Relaxed point defects in Cu3PSSe3 (Pmn21)

Each is one defect in a periodic cell, named by the atoms that it adds and removes. Nearby atoms may have rearranged, and its site needn't be the most stable one. Unless it was free, the lattice is the bulk crystal's, which may come from another functional.

One interstitial H atom (Cu24HP8S8Se24, charge +1), loosely relaxed in r2SCAN:
65
Lattice="7.5864 6.5911 -6.2539 7.5864 -6.5911 -6.2539 -7.5864 6.5911 -6.2539" pbc="T T T"
S 7.603 5.402 -16.617
Cu 5.791 4.47 -15.657
Cu 9.427 4.488 -15.656
P 3.809 7.746 -15.6
S 3.798 1.213 -13.483
S 11.42 1.155 -13.469
S 3.809 7.682 -13.481
Se 7.617 0.935 -13.278
Se 1.857 4.369 -13.26
Se 5.753 4.364 -13.269
Se 9.474 4.356 -13.261
Se 1.871 10.97 -13.241
Cu 9.598 2.043 -12.506
Cu 1.953 2.073 -12.515
Cu 5.641 2.064 -12.515
P 0.031 5.436 -12.46
Cu 3.799 5.638 -12.517
Cu 2.052 8.667 -12.491
P 0.01 12 -12.464
P 7.615 5.283 -12.412
S 0.027 5.403 -10.366
S 7.601 -1.192 -10.346
S 7.603 5.381 -10.331
Se 3.8 -0.93 -10.151
Se 11.406 -0.938 -10.14
Se -1.938 2.213 -10.137
Se 1.968 2.203 -10.135
Se 5.662 2.172 -10.134
Se 9.555 2.194 -10.13
Se 3.832 5.643 -10.134
Se -1.925 8.764 -10.132
Se 1.967 8.775 -10.119
Cu -0.017 0.916 -9.499
Cu -1.819 4.521 -9.452
Cu 5.773 -2.068 -9.378
Cu 9.427 -2.082 -9.382
Cu 7.616 0.867 -9.408
Cu 1.847 4.502 -9.402
Cu 5.791 4.457 -9.369
Cu 9.428 4.488 -9.357
Cu 0.023 7.454 -9.417
P 3.811 1.157 -9.333
P -3.777 7.749 -9.329
P 3.804 7.727 -9.309
S 3.818 1.175 -7.226
Se 0.214 0.816 -7.119
Se -1.846 4.499 -7.073
Se 7.594 -5.686 -7.039
Se 5.77 -2.196 -7.007
Se 7.633 0.932 -7.019
Se 1.859 4.411 -7.017
Se 5.755 4.361 -6.994
H -1.115 1.329 -6.509
Cu 5.651 -4.491 -6.272
Cu 3.843 -0.886 -6.296
Cu 5.651 2.059 -6.258
Cu 2.037 2.152 -6.251
Cu -3.802 5.749 -6.284
Cu 3.824 5.686 -6.275
P 0.025 5.45 -6.185
Cu -2.493 2.481 -6.108
Se 3.784 -0.927 -3.907
Se 1.967 2.212 -3.878
Se -1.933 2.203 -3.849
Cu 0.053 0.875 -3.183

One interstitial H atom (Cu24HP8S8Se24, charge -1), loosely relaxed in r2SCAN:
65
Lattice="7.5864 6.5911 -6.2539 7.5864 -6.5911 -6.2539 -7.5864 6.5911 -6.2539" pbc="T T T"
S 7.601 5.32 -16.618
Cu 5.737 4.59 -15.599
Cu 9.48 4.559 -15.633
P 3.729 7.761 -15.577
S 3.812 1.169 -13.451
S 11.385 1.186 -13.479
S 3.787 7.777 -13.469
Se 7.582 0.927 -13.26
Se 1.865 4.433 -13.295
Se 9.441 4.384 -13.252
Se 5.746 4.393 -13.233
Se 1.869 10.987 -13.243
Cu 1.969 2.081 -12.643
Cu 5.619 2.089 -12.458
Cu 9.551 2.08 -12.511
Cu 3.794 5.715 -12.522
Cu 1.976 8.689 -12.489
P 0.004 12.007 -12.467
P 7.6 5.426 -12.443
P 0.016 5.472 -12.437
H 0.115 2.936 -10.996
S 7.603 -1.224 -10.358
Se 1.385 2.38 -10.343
S 7.595 5.399 -10.346
S -0.053 5.582 -10.343
Se 11.365 -0.912 -10.178
Se 3.853 -0.894 -10.108
Se -2.005 2.161 -10.114
Se 5.753 2.162 -10.087
Se 9.48 2.191 -10.12
Se 3.781 5.621 -10.131
Se -1.973 8.85 -10.087
Se 1.983 8.826 -10.116
Cu 5.778 -2.08 -9.36
Cu 9.433 -2.099 -9.414
Cu -0.107 0.72 -9.368
Cu 7.61 0.818 -9.397
Cu -1.788 4.472 -9.398
Cu 5.773 4.462 -9.392
Cu 9.416 4.502 -9.365
Cu 1.754 4.566 -9.394
Cu 0.013 7.619 -9.389
P 3.799 1.259 -9.309
P -3.785 7.743 -9.308
P 3.801 7.732 -9.33
S 3.887 1.128 -7.176
Se 7.559 -5.697 -7.078
Se 5.775 -2.21 -6.985
Se 0.044 0.923 -7.019
Se 7.594 0.952 -7.019
Se -1.826 4.388 -7.014
Se 1.862 4.373 -7.026
Se 5.747 4.37 -7.006
Cu 3.823 -0.923 -6.262
Cu -1.944 2.081 -6.284
Cu 2.066 2.073 -6.274
Cu 3.797 5.701 -6.322
Cu 5.629 -4.518 -6.248
Cu 5.641 2.1 -6.197
P 0.02 5.417 -6.204
Cu -3.758 5.709 -6.231
Se 3.811 -0.947 -3.872
Se -1.957 2.195 -3.891
Se 1.951 2.179 -3.881
Cu -0.025 0.879 -3.208

One interstitial H atom (Cu24HP8S8Se24, atomic moments summing to 0.8 μB), loosely relaxed in r2SCAN:
65
Lattice="7.5864 6.5911 -6.2539 7.5864 -6.5911 -6.2539 -7.5864 6.5911 -6.2539" pbc="T T T"
S 7.583 5.432 -16.635
Cu 5.761 4.502 -15.687
Cu 9.402 4.504 -15.678
P 3.793 7.75 -15.59
S 3.89 1.294 -13.605
S 11.384 1.195 -13.499
S 3.81 7.756 -13.489
Se 7.615 0.94 -13.31
Se 5.748 4.409 -13.297
Se 9.41 4.406 -13.294
Se 1.811 10.953 -13.311
Se 1.838 4.285 -13.217
Cu 3.759 5.667 -12.605
Cu 5.695 2.125 -12.539
Cu 9.564 2.099 -12.544
P 0.013 5.399 -12.459
P 7.576 5.455 -12.478
Cu 1.982 8.668 -12.537
Cu 1.978 1.747 -12.402
H 2.265 0.245 -11.853
S 7.621 -1.175 -10.352
S -0.006 5.381 -10.353
S 7.586 5.41 -10.379
Se 11.367 -0.922 -10.173
Se 5.643 2.19 -10.154
Se 9.547 2.199 -10.164
Se 3.807 5.684 -10.194
Se -1.891 8.801 -10.212
Se 1.953 8.798 -10.156
Se 3.855 -0.971 -10.066
Se -1.962 2.223 -10.127
Se 1.929 2.253 -10.05
Cu 0.027 7.456 -9.453
Cu 5.849 -2.131 -9.37
Cu -0.036 0.894 -9.422
Cu 7.608 0.89 -9.441
Cu 5.756 4.5 -9.425
Cu 9.417 4.503 -9.432
Cu 1.849 4.579 -9.376
P 3.803 7.764 -9.351
Cu 9.424 -2.105 -9.343
P 3.793 1.158 -9.332
Cu -1.845 4.521 -9.343
S 3.804 1.178 -7.239
Se 7.513 -5.662 -7.09
Se 7.615 0.899 -7.05
Se 5.741 -2.203 -7.003
Se -0.02 0.959 -7.036
Se 1.833 4.388 -7.016
Se 5.706 4.403 -7.037
Se -1.945 4.521 -6.958
Cu 3.774 -0.896 -6.331
Cu 1.965 2.087 -6.299
Cu 5.653 2.089 -6.329
Cu -1.984 2.199 -6.312
Cu 3.75 5.719 -6.315
Cu 5.598 -4.486 -6.247
P -0.012 5.449 -6.205
P 7.547 5.432 -6.235
Cu -4.117 5.92 -6.187
Se 3.799 -0.92 -3.94
Se -1.942 2.2 -3.913
Se 1.967 2.22 -3.923
Cu 0.024 0.891 -3.222
P 3.839 1.192 -3.176
